Relaxed structures: AuCu on amorphous Al2O3

The learned potential PET-MAD made the oxide and the electrode by melting and quenching. DFT then relaxed the atoms toward forces of 0.1 eV/Å.

A periodic stack of oxide and electrode (Al58Au42Cu42O87), relaxed in r2SCAN:
229
Lattice="10.5 0 0 0 10.5 0 0 0 27.3354" pbc="T T T"
O 7.767 8.178 0.187
Al 10.112 3.081 0.445
O 2.128 5.653 0.505
Al 0.485 6.11 0.684
O 7.135 5.435 0.751
O 1.402 2.955 1.077
O 4.492 1.474 1.204
O 4.335 4.368 1.21
O 9.301 1.666 1.275
O 10.067 4.692 1.342
O 6.75 2.946 1.414
O 2.692 9.371 1.383
Al 5.139 10.177 1.514
Al 10.175 0.123 1.599
O 6.918 10.485 1.551
Al 7.645 1.525 1.879
Al 3.011 5.287 1.95
O 0.514 7.466 1.892
Al 7.485 8.768 1.855
Al 5.069 2.933 2.004
O 5.706 8.39 2.004
O 1.071 0.794 2.359
Al 2.046 8.119 2.433
O 9.205 9.356 2.404
Al 7.183 5.661 2.508
O 3.293 6.922 2.663
O 8.011 7.217 2.732
Al 1.545 2.613 2.813
Al 2.659 0.122 2.876
Al 9.781 4.473 3.081
Al 4.92 7.403 3.235
Al 9.678 7.649 3.157
O 4.418 10.295 3.19
O 2.302 4.385 3.325
O 8.066 4.369 3.345
O 5.679 5.816 3.417
O 7.695 1.645 3.604
O 2.844 1.752 3.652
O 0.031 3.018 3.713
O 5.489 3.179 3.696
O 10.216 5.968 3.75
O 1.822 9.253 3.805
Al 7.278 3.19 4.449
Al 5.017 4.536 4.785
O 4.922 8.26 4.775
Al 5.067 10.031 4.835
O 9.859 0.349 4.923
O 10.118 8.075 4.87
Al 8.104 0.703 5.061
Al 2.434 4.835 5.135
Al 0.551 9.525 5.072
Al 10.292 2.089 5.249
O 3.869 5.892 5.269
O 6.667 10.366 5.334
Al 2.995 1.885 5.409
Al 10.205 6.357 5.478
O 3.613 3.521 5.589
O 8.573 2.403 5.732
O 6.512 4.239 5.689
O 3.792 0.337 5.881
O 1.355 2.085 5.927
O 1.09 5.444 6.037
O 8.763 5.88 6.181
Al 4.612 7.229 6.195
O 1.312 9.681 6.597
Al 7.25 5.427 6.787
O 6.019 6.629 6.963
O 3.687 8.226 7.239
Al 2.961 9.797 7.163
Cu 8.975 2.615 8.007
Au 3.168 3.995 8.094
Cu 0.38 4.5 8.053
Cu 0.082 10.107 8.073
Au 8.144 0.217 8.613
Au 1.031 2.025 8.671
Cu 2.071 6.187 8.854
Au 8.94 8.029 8.905
Au 5.787 3.756 8.986
Au 8.294 4.996 9.026
Cu 6.027 6.422 9.022
Au 5.487 0.996 9.138
Cu 3.881 7.86 9.293
Au 2.929 10.495 9.513
Au 6.369 8.884 9.678
Au 1.22 8.354 9.751
Cu 4.048 5.396 10.054
Cu 3.544 2.444 10.151
Cu 9.971 3.357 10.202
Cu 1.732 4.186 10.232
Au 7.639 2.334 10.469
Au 10.421 6.043 10.484
Au 10.141 0.071 10.559
Cu 1.394 1.913 11.357
Cu 2.554 6.765 11.394
Au 5.197 7.231 11.556
Cu 7.666 10.409 11.568
Cu 5.371 2.191 11.725
Cu 5.869 4.688 11.661
Cu 8.445 4.807 11.71
Au 8.338 7.733 11.704
Au 4.783 10.105 11.792
Au 3.337 4.046 12.197
Au 1.949 9.922 12.199
Cu 9.434 1.853 12.312
Cu 0.385 7.804 12.323
Au 0.296 4.023 12.595
Cu 3.313 1.508 12.865
Cu 9.824 9.96 13.011
Cu 6.569 8.887 13.223
Au 7.227 3.091 13.268
Cu 3.633 8.222 13.491
Au 7.125 6.011 13.623
Cu 4.445 5.812 13.689
Cu 0.937 1.304 13.823
Au 1.777 6.033 13.76
Cu 7.877 0.696 13.97
Cu 4.749 3.107 14.203
Cu 9.128 7.916 14.174
Cu 2.099 3.361 14.386
Au 5.372 0.519 14.478
Au 1.269 8.675 14.669
Au 9.638 5.502 14.931
Au 9.45 2.739 14.964
Cu 5.481 7.565 15.091
Cu 2.998 1.15 15.242
Au 9.895 0.091 15.591
Au 7.383 9.254 15.617
Cu 6.739 2.412 15.732
Cu 3.233 6.705 15.793
Au 5.526 5.002 15.896
Au 3.726 9.243 15.977
Cu 7.595 6.587 16.204
Cu 3.488 3.286 16.328
Cu 1.105 2.127 16.404
Au 1.389 4.857 16.427
Au 9.78 7.901 16.68
Cu 8.179 4.139 16.808
Cu 1.418 9.215 17.304
Au 6.037 8.023 17.837
Au 5.661 0.198 17.889
Au 2.924 0.736 17.871
Au 7.882 1.785 18.03
Au 5.338 2.922 18.042
Cu 1.498 6.905 18.045
Cu 8.191 9.679 18.049
Au 3.759 5.594 18.136
Au 10.217 3.247 18.328
Au 10.432 0.524 18.386
Cu 2.529 3.203 18.512
Au 6.645 5.442 18.458
Au 9.612 5.813 18.484
Cu 3.453 8.465 18.459
Cu 10.25 8.462 19.116
O 3.953 8.337 20.327
O 2.583 3.709 20.4
Al 2.897 5.444 20.46
O 7.199 4.774 20.736
Al 8.882 4.189 20.754
O 7.028 9.889 20.842
Al 5.488 8.936 20.893
O 9.674 8.181 20.983
O 8.299 2.386 21.148
O 6.524 7.445 21.085
O 1.85 6.739 21.201
O 0.023 3.452 21.335
Al 8.003 8.449 21.381
Al 6.052 5.778 21.521
Al 7.298 0.997 21.636
O 0.787 1.156 21.587
Al 1.755 2.827 21.648
O 4.242 5.647 21.687
Al 0.182 7.006 21.84
Al 3.223 7.965 21.907
O 9.648 5.569 21.971
Al 9.745 1.852 22.071
O 5.828 1.343 22.435
O 2.061 9.159 22.486
O 4.762 9.207 22.489
O 8.76 0.387 22.6
O 2.859 1.699 22.665
Al 1.714 0.329 22.793
O 1.908 4.32 22.915
Al 0.114 4.418 23.005
O 7.894 8.332 23.14
Al 4.465 1.939 23.294
O 6.398 5.71 23.311
Al 3.421 5.14 23.412
O 10.167 2.727 23.588
O 4.697 3.673 23.574
O 3.147 7.14 23.556
O 0.369 7.299 23.656
Al 5.343 9.835 24.034
Al 6.845 7.256 24.058
Al 1.688 8.44 24.117
Al 8.592 9.837 24.056
Al 6.257 4.183 24.26
O 7.619 3.03 24.355
O 0.994 10.267 24.36
O 6.943 10.36 24.532
O 9.944 4.983 24.625
O 4.491 0.799 24.724
O 5.452 8.131 24.722
Al 9.642 6.732 24.957
Al 9.395 3.308 25.053
O 9.345 8.657 25.14
Al 7.421 1.423 25.175
O 3.533 5.435 25.19
O 9.094 0.84 25.276
Al 3.992 7.194 25.319
O 7.765 6.583 25.401
O 2.654 8.421 25.715
Al 0.299 0.561 25.829
O 5.953 4.42 25.995
O 0.416 2.478 26.182
O 3.66 2.923 26.414
O 6.42 1.908 26.49
O 2.054 0.639 26.624
Al 4.731 1.365 26.558
O 8.726 3.502 26.708
Al 4.282 4.764 26.666
O 10.208 6.934 26.695
O 4.961 6.648 26.807
Al 2.091 2.378 26.906
Al 6.761 6.744 26.929
Al 9.366 8.522 26.854
Al 2.927 9.65 26.976
O 4.634 10.069 27.071
Al 7.055 3.731 27.199
O 10.319 9.952 27.289

A periodic stack of oxide and electrode (Al58Au42Cu42O87), relaxed in r2SCAN:
229
Lattice="10.5 0 0 0 10.5 0 0 0 27.9702" pbc="T T T"
Al 0.642 0.587 0.045
Al 8.857 8.781 0.018
O 6.569 3.525 0.21
O 9.26 4.677 0.224
O 3.888 4.265 0.352
Al 3.125 5.885 0.397
O 4.316 1.41 0.51
O 6.434 6.012 0.495
Al 6.083 1.865 0.569
Al 3.148 2.692 0.826
O 1.437 6.162 0.863
O 2.017 10.037 0.93
Al 3.804 10.181 0.865
Al 1.323 8.217 1.036
Al 7.67 4.85 1.113
Al 5.882 7.699 1.178
Al 10.398 5.436 1.373
O 10.04 8.301 1.39
O 4.165 6.894 1.488
O 10.492 1.274 1.649
O 5.216 9.537 1.75
O 6.432 1.501 2.227
O 8.967 6.185 2.193
O 2.613 2.566 2.498
O 0.504 4.269 2.528
O 8.306 9.822 2.471
Al 0.807 2.522 2.599
O 6.856 7.677 2.636
O 7.61 4.175 2.722
O 2.103 7.981 2.667
Al 8.709 8.049 2.745
Al 6.574 10.269 2.754
Al 9.543 0.545 3.176
Al 3.442 6.793 3.164
Al 6.903 2.766 3.545
O 2.917 5.148 3.528
Al 8.306 5.535 3.819
O 8.184 1.494 3.966
O 0.21 1.731 4.02
O 5.13 3.103 4.045
Al 3.306 3.311 4.055
Al 1.269 8.515 4.119
Al 1.079 5.076 4.191
O 10.382 9.611 4.156
O 6.223 9.609 4.32
O 8.646 7.394 4.408
Al 6.32 7.717 4.417
O 4.436 7.48 4.486
O 6.648 5.908 4.616
O 9.784 4.972 4.676
O 1.232 6.84 4.809
O 1.712 3.596 5.013
O 2.388 9.344 5.172
O 7.407 3.438 5.277
O 3.542 1.802 5.399
Al 0.659 2.281 5.619
Al 8.181 1.828 5.767
Al 5.156 2.472 5.791
Al 3.628 8.269 5.885
Al 6.648 4.857 6.032
Al 10.299 9.958 6.025
O 6.403 1.249 6.104
Al 6.238 9.955 6.079
Al 2.923 0.337 6.226
Al 8.497 7.45 6.22
O 6.898 8.231 6.207
O 8.774 0.218 6.283
O 1.1 0.705 6.302
O 9.671 2.845 6.416
Al 9.597 4.633 6.437
O 4.475 9.715 6.428
O 10.146 8.214 6.585
O 5.262 4.001 6.681
O 8.142 5.687 6.749
Al 1.029 6.961 6.663
O 2.655 7.468 7.095
O 0.401 5.465 7.156
Cu 5.138 3.646 8.637
Au 3.305 1.285 8.666
Au 8.919 0.329 8.804
Au 5.841 0.221 8.9
Cu 3.075 8.076 8.982
Au 5.085 6.379 9.153
Au 1.126 10.138 9.188
Au 7.466 8.398 9.3
Cu 7.336 5.142 9.436
Au 7.292 2.55 9.755
Au 2.981 3.689 10.07
Au 9.415 6.706 10.115
Au 9.551 3.921 10.391
Cu 5.191 8.713 10.452
Cu 1.166 8.021 10.597
Cu 4.839 2.025 10.698
Cu 9.517 9.218 10.803
Cu 7.372 0.107 10.909
Cu 5.408 4.457 10.901
Cu 3.096 9.757 10.852
Cu 1.969 1.486 11.02
Au 1.206 5.469 11.046
Cu 6.612 6.795 11.209
Au 9.77 1.286 11.283
Au 3.472 7.042 11.445
Cu 7.641 4.785 11.936
Au 5.215 0.09 12.313
Cu 3.272 4.585 12.53
Au 1.05 9.937 12.483
Au 8.652 7.441 12.743
Au 0.966 3.141 12.768
Au 6.041 2.86 12.99
Cu 8.761 2.898 12.972
Cu 9.893 5.207 12.95
Cu 1.026 7.308 13.017
Cu 5.544 5.477 13.123
Au 3.397 1.902 13.308
Au 5.765 8.1 13.3
Cu 3.255 8.924 13.267
Au 7.978 10.223 13.326
Cu 3.504 6.631 14.086
Au 10.277 1.05 14.445
Cu 10.026 8.949 14.425
Au 7.793 5.022 14.541
Au 1.436 5.253 14.67
Au 4.026 4.169 15.04
Cu 9.931 3.682 15.118
Cu 7.743 8.073 15.093
Au 7.764 2.151 15.211
Cu 9.848 6.63 15.161
Au 2.396 10.43 15.191
Au 5.771 10.363 15.178
Cu 1.585 7.903 15.3
Cu 1.753 2.641 15.375
Au 5.632 6.402 15.653
Cu 4.045 8.429 15.715
Cu 4.099 1.794 16.009
Cu 8.342 10.265 16.081
Cu 6.21 3.943 16.431
Cu 0.229 9.819 16.63
Cu 2.816 6.259 16.697
Cu 10.046 1.919 16.859
Au 8.057 6.306 17.088
Cu 6.413 8.539 17.06
Au 0.744 4.293 17.332
Au 6.272 1.567 17.382
Cu 0.477 7.189 17.409
Cu 4.305 10.168 17.401
Cu 2.276 8.841 17.557
Au 2.003 1.248 17.672
Au 3.556 3.895 17.864
Au 8.938 8.735 18.206
Au 8.464 3.755 18.252
Au 4.368 7.519 18.339
Au 8.585 0.939 18.8
Au 5.916 5.087 18.777
Cu 2.041 5.838 19.029
Cu 0.468 10.13 19.018
Cu 0.166 2.48 19.145
Au 4.231 1.515 19.236
Au 6.223 9.927 19.213
Cu 7.05 7.345 19.29
Au 9.809 6.063 19.388
Cu 6.563 2.615 19.691
O 3.669 8.674 20.865
O 1.094 10.292 20.896
O 0.232 2.523 21.135
O 1.889 5.27 21.204
O 6.723 7.485 21.239
Al 5.024 7.868 21.541
O 6.142 3.123 21.559
Al 0.453 6.454 21.58
O 4.644 5.997 21.677
Al 2.285 9.297 21.654
Al 0.079 0.9 21.783
Al 1.008 3.823 21.947
Al 5.867 4.765 22.064
O 9.533 7.318 22.3
O 1.594 7.723 22.304
O 9.24 10.352 22.266
Al 3.264 5.113 22.384
Al 7.801 7.035 22.493
O 2.534 3.451 22.744
O 6.992 0.595 22.859
Al 6.095 2.066 22.973
O 0.159 5.018 22.973
O 5.225 8.954 22.982
O 7.171 5.471 23.083
Al 9.496 8.878 23.162
O 2.492 10.257 23.207
O 4.801 4.162 23.493
Al 8.579 1.139 23.629
O 10.42 1.446 23.598
O 4.603 1.373 23.698
O 7.853 8.337 23.706
O 3.153 6.032 23.936
Al 6.718 9.656 23.862
Al 3.445 2.649 24.022
O 7.458 2.775 24.008
Al 2.096 7.464 23.961
Al 4.119 9.976 23.973
O 0.299 9.206 24.282
Al 1.115 0.356 24.52
Al 7.316 4.457 24.57
Al 0.009 5.383 24.679
O 2.171 1.737 24.932
O 3.167 8.552 24.889
O 8.2 0.115 25.033
Al 4.255 5.138 25.035
O 0.82 6.887 25.018
O 5.568 9.826 25.224
O 8.848 4.956 25.301
O 3.407 3.699 25.585
O 5.936 4.9 25.74
O 0.655 4.214 25.927
Al 0.43 8.517 25.989
Al 1.882 2.97 26.126
O 0.913 10.392 26.311
Al 3.359 8.054 26.529
Al 8.414 0.839 26.606
O 9.192 2.329 26.575
Al 9.525 3.955 26.625
O 3.895 6.316 26.736
O 9.486 7.921 26.679
Al 5.999 9.708 26.9
O 6.736 0.776 27.325
O 1.779 8.069 27.255
O 4.35 9.198 27.417
Al 5.533 4.821 27.502
O 1.742 2.292 27.765
O 9.35 10.444 27.784
O 7.009 8.607 27.904

A periodic stack of oxide and electrode (Al58Au42Cu42O87), relaxed in r2SCAN:
229
Lattice="10.5 0 0 0 10.5 0 0 0 27.9434" pbc="T T T"
O 4.986 2.269 0.131
O 4.316 5.199 0.135
O 7.15 3.99 0.287
O 0.083 7.2 0.313
O 6.312 10.179 0.335
Al 6.178 8.471 0.518
Al 5.473 3.944 0.59
O 0.747 1.499 0.709
Al 0.965 3.281 0.868
O 7.871 7.937 0.948
Al 6.078 1.153 1.132
Al 2.792 5.171 1.071
O 4.721 8.2 1.426
O 0.887 9.396 1.361
Al 8.279 3.458 1.472
O 7.761 1.707 1.732
O 2.582 3.488 1.671
O 10.013 3.806 1.719
Al 1.175 0.46 2.12
O 2.032 6.387 2.089
Al 0.694 7.659 2.064
O 5.167 3.963 2.378
O 5.108 1.321 2.628
O 9.63 6.793 2.744
O 2.68 0.944 2.825
Al 3.74 2.692 2.775
O 6.443 6.738 2.837
Al 8.029 7.638 2.779
Al 8.507 0.618 2.909
O 7.977 4.443 2.9
Al 4.87 7.618 3.033
O 7.926 9.457 3.137
O 10.269 0.664 3.151
Al 6.344 4.997 3.242
Al 9.716 5.056 3.363
Al 4.122 0.197 3.564
O 3.991 6.321 3.847
O 1.264 7.906 3.897
O 0.94 4.833 3.995
Al 2.136 6.252 3.961
O 4.683 9.096 4.07
O 3.2 3.354 4.366
O 8.304 1.072 4.625
O 7.891 7.605 4.803
Al 10.278 0.762 4.954
O 6.294 5.11 4.992
Al 7.962 9.342 4.968
O 4.031 0.933 5.133
O 9.043 5.089 5.119
O 0.073 2.485 5.257
Al 1.563 3.585 5.282
Al 0.632 8.692 5.389
O 9.611 9.628 5.438
O 1.35 10.385 5.489
Al 4.415 5.93 5.657
Al 7.67 6.125 5.668
Al 4.113 2.745 5.801
O 2.582 5.915 5.757
O 5.843 2.446 5.861
Al 5.06 9.088 5.915
O 6.641 10.087 5.939
Al 7.198 1.399 5.951
Al 9.558 3.719 6.136
O 5.22 7.389 6.178
Al 2.765 0.52 6.288
O 2.528 2.306 6.587
O 8.073 2.892 6.625
Al 6.429 4.01 6.6
O 4.59 4.378 6.61
O 0.526 7.513 6.613
O 0.619 4.412 6.713
Al 1.309 6.037 6.981
O 3.739 9.687 6.958
O 7.292 5.486 7.268
Cu 3.812 9.299 8.843
Au 1.657 2.634 8.945
Cu 6.542 5.965 9.076
Au 9.73 0.433 9.213
Au 0.536 8.462 9.229
Au 6.935 0.345 9.34
Au 4.335 1.399 9.272
Au 4.085 4.351 9.331
Au 9.364 6.23 9.265
Au 6.623 3.161 9.371
Au 1.843 6.038 9.399
Au 9.465 3.228 9.541
Cu 1.839 0.174 9.563
Cu 4.228 6.925 9.797
Cu 8.427 8.688 9.771
Cu 6.011 8.473 10.244
Cu 0.48 1.704 11.108
Au 2.764 8.778 11.103
Au 7.894 4.975 11.23
Au 2.023 3.974 11.342
Cu 5.371 5.587 11.437
Cu 2.888 1.369 11.467
Cu 7.905 2.344 11.558
Au 5.059 2.806 11.673
Au 0.041 6.32 11.748
Au 10.088 9.147 11.843
Cu 7.633 10.203 11.791
Au 5.009 10.349 11.925
Cu 3.034 6.3 12.047
Au 7.588 7.63 12.22
Cu 9.951 3.714 12.407
Cu 4.945 7.776 12.483
Cu 1.594 0.011 12.971
Au 9.569 1.078 13.148
Cu 1.368 2.459 13.321
Cu 3.793 4.26 13.412
Au 6.661 1.46 13.645
Au 6.354 4.358 13.571
Au 1.544 7.956 13.569
Au 1.425 5.169 13.885
Au 3.714 1.57 14.011
Au 8.861 5.739 13.97
Cu 6.503 9.382 14.02
Cu 3.732 6.573 14.492
Au 9.204 8.709 14.527
Au 3.814 9.299 14.457
Cu 8.558 3.031 14.554
Au 6.326 6.93 14.783
Cu 0.215 1.906 15.443
Cu 2.368 3.364 15.368
Au 1.206 9.997 15.546
Cu 10.269 4.385 15.646
Cu 0.328 6.88 15.644
Cu 4.906 3.218 15.71
Au 8.429 0.647 15.821
Au 5.52 0.503 16.055
Au 7.171 4.571 16.169
Cu 2.574 7.794 16.337
Cu 7.304 8.893 16.423
Cu 2.755 1.31 16.503
Cu 8.577 6.726 16.494
Cu 4.928 8.242 16.555
Cu 1.961 5.36 16.691
Au 4.564 5.647 16.929
Cu 8.928 2.885 17.133
Cu 9.987 8.758 17.074
Cu 0.931 3.124 17.377
Cu 3.317 3.481 17.643
Cu 10.196 5.191 17.908
Au 10.371 0.753 17.994
Cu 5.681 3.517 18.096
Au 2.598 9.825 18.224
Cu 4.412 1.433 18.296
Au 6.605 7.125 18.32
Au 1.227 7.265 18.433
Au 7.124 1.469 18.484
Au 5.447 9.661 18.665
Cu 3.864 7.522 18.776
Au 8.295 9.489 18.818
Au 7.783 4.625 18.892
Cu 2.04 1.796 19.008
Cu 1.705 4.557 19.183
Cu 10.072 3.072 19.367
Au 9.204 6.922 19.525
O 3.93 7.445 20.843
O 9.246 2.752 21.12
Al 7.742 3.6 21.098
O 2.228 4.793 21.076
O 5.611 10.043 21.123
Al 2.611 6.459 21.429
O 1.117 7.371 21.6
O 1.187 1.983 21.734
O 6.36 2.561 21.73
Al 4.454 8.897 21.733
O 2.866 9.863 21.8
Al 6.54 0.719 21.996
Al 9.045 6.478 22.029
O 0.013 10.196 21.987
O 3.552 2.415 22.059
Al 1.303 9.027 22.058
Al 9.943 1.512 22.16
Al 2.05 3.469 22.159
O 7.915 5.054 22.206
O 8.255 0.567 22.286
Al 2.533 0.979 22.392
O 8.425 8.031 22.399
Al 4.972 3.21 22.644
O 5.17 4.975 22.808
Al 9.017 9.563 22.803
O 2.845 6.381 23.224
O 4.856 8.324 23.398
O 10.075 6.118 23.477
O 5.863 0.515 23.617
Al 6.809 4.926 23.569
Al 4.565 6.508 23.821
Al 1.217 6.884 23.792
O 1.255 8.638 23.796
O 10.081 2.204 23.863
O 1.959 0.722 24.043
O 2.005 3.634 23.958
O 7.196 3.341 24.244
O 4.76 2.958 24.411
O 6.446 6.367 24.477
O 9.492 9.822 24.501
Al 5.27 9.624 24.827
Al 6.103 1.791 24.889
Al 1.237 2.16 24.899
Al 8.76 2.776 24.915
Al 0.778 9.995 24.874
Al 3.409 3.884 25.094
Al 9.737 5.785 25.228
O 4.04 5.566 25.392
O 6.977 9.142 25.415
O 0.905 6.331 25.515
O 7.789 1.405 25.629
O 9.428 4.174 25.678
Al 7.062 7.401 25.725
O 4.987 0.698 25.834
Al 8.374 10.245 25.82
O 4.214 8.539 25.875
O 0.437 1.015 26.019
O 2.733 2.633 26.176
O 8.742 7.036 26.155
O 1.244 9.152 26.387
Al 4.36 6.595 26.86
Al 3.823 1.395 26.954
Al 2.904 8.963 26.956
O 6.019 7.199 27.132
Al 1.237 6.425 27.212
O 9.319 9.737 27.26
Al 0.64 0.002 27.512
O 2.79 7.212 27.476
O 2.878 0.091 27.628
Al 9.157 8.009 27.692
O 1.458 4.779 27.844

A periodic stack of oxide and electrode (Al58Au42Cu42O87), relaxed in r2SCAN:
229
Lattice="10.5 0 0 0 10.5 0 0 0 28.6142" pbc="T T T"
Al 3.516 1.313 0.142
O 4.436 2.858 0.16
O 4.833 0.003 0.425
Al 9.066 5.386 0.396
Al 1.843 5.55 0.365
O 5.465 7.611 0.363
O 8.442 3.687 0.63
Al 4.181 8.873 0.572
Al 6.096 3.291 0.672
Al 9.472 9.701 0.682
Al 6.529 0.076 0.875
O 9.671 0.919 0.906
O 6.953 1.762 0.877
O 0.202 5.118 0.924
O 8.035 6.561 0.982
O 2.092 7.133 1.143
O 0.825 9.42 1.209
Al 1.006 0.835 1.489
O 5.664 4.899 1.54
Al 6.459 6.606 1.577
Al 8.702 2.194 1.675
O 2.405 4.577 1.926
O 2.842 1.346 1.958
O 9.031 9.036 2.211
O 3.731 8.959 2.281
O 0.137 2.59 2.394
Al 0.709 4.276 2.45
Al 4.079 4.787 2.433
O 6.45 9.866 2.536
Al 2.728 7.561 2.724
O 4.056 6.414 3.14
O 7.9 2.126 3.209
O 6.693 7.35 3.214
Al 0.066 9.043 3.195
O 0.682 0.216 3.263
Al 3.487 2.014 3.453
Al 7.765 8.929 3.454
Al 4.872 9.709 3.455
O 4.446 3.538 3.616
O 1.394 7.921 3.814
O 4.87 0.94 3.886
O 0.024 4.832 3.891
Al 0.507 1.784 3.974
Al 6.678 1.416 4.193
Al 5.327 6.992 4.326
O 2.054 2.575 4.401
O 9.257 8.56 4.454
O 4.79 8.566 4.743
O 7.492 10.465 4.886
Al 5.074 3.843 5.345
O 5.735 5.532 5.257
O 10.063 1.449 5.355
O 2.279 5.692 5.413
O 6.404 2.646 5.487
Al 10.115 4.989 5.542
Al 1.489 7.22 5.532
Al 2.242 3.971 5.72
O 8.462 4.555 5.941
Al 8.789 0.391 6.002
O 10.352 6.683 6.077
Al 9.116 7.95 6.091
O 3.754 3.496 6.346
Al 7.111 5.681 6.427
O 7.576 7.305 6.447
O 0.595 3.741 6.454
O 1.784 8.629 6.562
Al 7.572 3.177 6.723
O 9.558 9.517 6.85
Al 10.473 2.164 7.002
O 8.616 1.844 7.185
O 1.017 0.891 7.529
O 6.62 4.409 7.556
Al 0.737 9.665 7.59
Cu 3.344 8.836 7.781
Au 3.12 1.203 8.717
Au 5.292 10.051 8.936
Cu 6.514 4.705 9.473
Au 7.202 8.219 9.468
Au 3.838 4.776 9.599
Au 5.438 2.285 9.682
Au 1.569 8.279 9.669
Au 1.471 3.197 9.809
Au 4.366 7.59 9.828
Au 9.502 4.561 9.94
Au 9.598 9.612 9.893
Cu 1.37 5.718 10.11
Cu 9.757 7.108 10.089
Au 9.625 1.835 10.162
Cu 7.29 0.494 10.437
Au 1.531 0.297 10.909
Cu 4.143 0.492 11.027
Au 7.665 6.205 11.247
Au 7.437 3.096 11.396
Cu 5.45 4.833 11.761
Cu 3.16 5.99 11.829
Au 3.438 3.126 11.881
Cu 1.068 7.31 11.996
Cu 3.117 8.877 12.08
Au 7.704 9.013 12.127
Cu 9.714 0.257 12.286
Au 5.277 7.372 12.57
Au 0.952 2.304 12.734
Cu 7.545 0.991 13.036
Au 5.325 10.105 13.135
Cu 3.034 0.803 13.229
Au 1.032 5.088 13.273
Au 5.673 2.729 13.555
Au 9.536 7.185 13.559
Au 0.961 9.328 13.633
Au 8.987 3.106 13.702
Au 7.249 5.2 13.734
Cu 2.631 7.218 13.969
Au 4.372 5.274 14.257
Cu 3.092 3.044 14.463
Cu 7.136 7.714 14.464
Cu 8.676 9.602 14.511
Cu 10.115 0.987 14.6
Cu 3.359 9.45 14.795
Cu 0.688 3.154 15.224
Cu 4.616 1.149 15.321
Cu 7.681 1.501 15.403
Cu 4.963 7.663 15.426
Cu 6.352 9.826 15.531
Au 9.696 5.244 15.583
Cu 2.042 5.301 15.655
Au 2.01 0.965 15.782
Cu 5.582 3.452 16.044
Cu 8.888 7.733 16.176
Cu 0.134 9.608 16.152
Au 6.911 5.865 16.402
Au 2.702 7.663 16.558
Cu 9.941 1.534 16.931
Cu 4.37 5.608 16.876
Cu 8.294 10.116 16.941
Cu 4.418 9.793 16.981
Au 3.015 3.341 17.064
Au 8.08 3.469 17.2
Cu 6.149 1.35 17.255
Cu 0.357 3.847 17.52
Cu 5.722 7.644 17.805
Cu 2.017 9.825 17.816
Au 0.351 7.659 17.933
Cu 2.025 5.589 18.136
Cu 9.217 5.702 18.085
Au 1.266 1.769 18.742
Au 8.247 8.143 18.75
Cu 10.167 10.134 18.667
Au 5.637 3.542 18.79
Au 4.091 1.209 18.882
Au 8.224 1.356 18.968
Au 6.229 9.909 18.974
Cu 6.927 5.81 19.136
Cu 3.976 8.68 19.139
Au 4.38 5.906 19.542
Cu 3.002 3.644 19.623
Au 2.128 7.261 20.096
O 8.668 5.375 20.169
Au 2.196 10.198 20.289
Al 9.41 6.823 21
Al 9.413 4.175 21.217
O 0.146 8.053 21.179
O 10.299 2.646 21.469
O 2.602 3.86 21.612
O 0.002 5.426 21.797
Al 4.407 4.812 21.997
O 8.285 0.342 22.083
O 6.051 5.734 22.131
O 8.16 7.605 22.069
Al 1.486 2.56 22.151
O 8.115 3.521 22.309
O 1.728 0.867 22.369
Al 8.952 1.867 22.404
Al 1.577 5.249 22.666
Al 0.848 8.341 22.722
Al 8.456 9.271 22.749
O 3.287 5.856 22.911
Al 6.875 4.505 23.097
Al 6.693 7.132 23.122
O 2.47 8.949 23.066
O 5.336 3.614 23.228
O 10.087 9.267 23.549
Al 2.829 0.225 23.556
O 1.194 3.638 23.647
O 1.181 6.822 23.673
O 5.056 7.687 23.71
Al 3.276 7.443 23.773
O 7.154 8.898 23.916
O 3.317 1.947 24.068
O 9.407 1.918 24.114
O 7.449 5.804 24.278
Al 5.001 2.409 24.555
Al 5.577 9.107 24.648
O 4.133 10.101 24.591
O 6.512 1.581 24.93
Al 2.522 3.414 25.016
Al 10.252 3.226 25.072
O 9.961 4.994 25.133
Al 8.185 1.308 25.321
Al 10.282 9.303 25.298
O 2.211 5.176 25.444
Al 0.734 6.255 25.391
O 3.001 7.745 25.541
O 9.899 7.526 25.561
Al 8.588 6.187 25.688
O 4.181 3.411 25.812
O 1.286 10.129 25.767
O 1.204 2.562 25.938
O 8.783 10.165 25.879
Al 3.486 9.47 26.284
O 8.864 2.604 26.355
O 5.285 8.876 26.417
Al 3.058 6.255 26.603
O 7.499 7.448 26.61
O 4.876 6.001 26.699
Al 1.694 1.076 26.75
O 3.42 0.713 26.925
Al 8.384 8.884 27.107
Al 5.829 7.368 27.179
Al 4.602 4.186 27.332
O 8.742 5.267 27.268
O 1.339 6.678 27.378
Al 8.082 3.659 27.45
O 6.368 3.855 27.601
O 10.017 8.742 27.867
O 2.927 8.817 27.948
O 3.121 4.989 27.961
O 1.637 1.306 28.484
Al 1.268 8.234 28.466
O 7.725 9.71 28.519
